Relaxed surfaces of WTi3C4 (Pm-3m)

Miller indices refer to the conventional cell with roughly a = 4.3 Å. A slab's termination, or an adsorbate's site, needn't be the most stable one. Unless it was free, the lattice is the bulk crystal's, which may come from another functional.

A (100) slab (12 C, 9 Ti and 3 W atoms), relaxed in r2SCAN with the first 8 atoms held:
24
Lattice="4.3236 0 0 0 4.3236 0 0 0 25.5491" pbc="T T F"
W 0 0 11.694
C 2.162 0 11.694
C 0 2.162 11.694
Ti 2.162 2.162 11.694
C 0 0 13.855
Ti 2.162 0 13.855
Ti 0 2.162 13.855
C 2.162 2.162 13.855
C 2.162 0 7.333
C 0 2.162 7.333
W 0 0 7.536
Ti 2.162 2.162 7.458
C 0 0 9.513
C 2.162 2.162 9.507
Ti 2.162 0 9.576
Ti 0 2.162 9.576
W 0 0 16.017
C 2.162 0 16.032
C 0 2.162 16.032
Ti 2.162 2.162 15.993
Ti 2.162 0 18.101
Ti 0 2.162 18.101
C 0 0 18.192
C 2.162 2.162 18.202
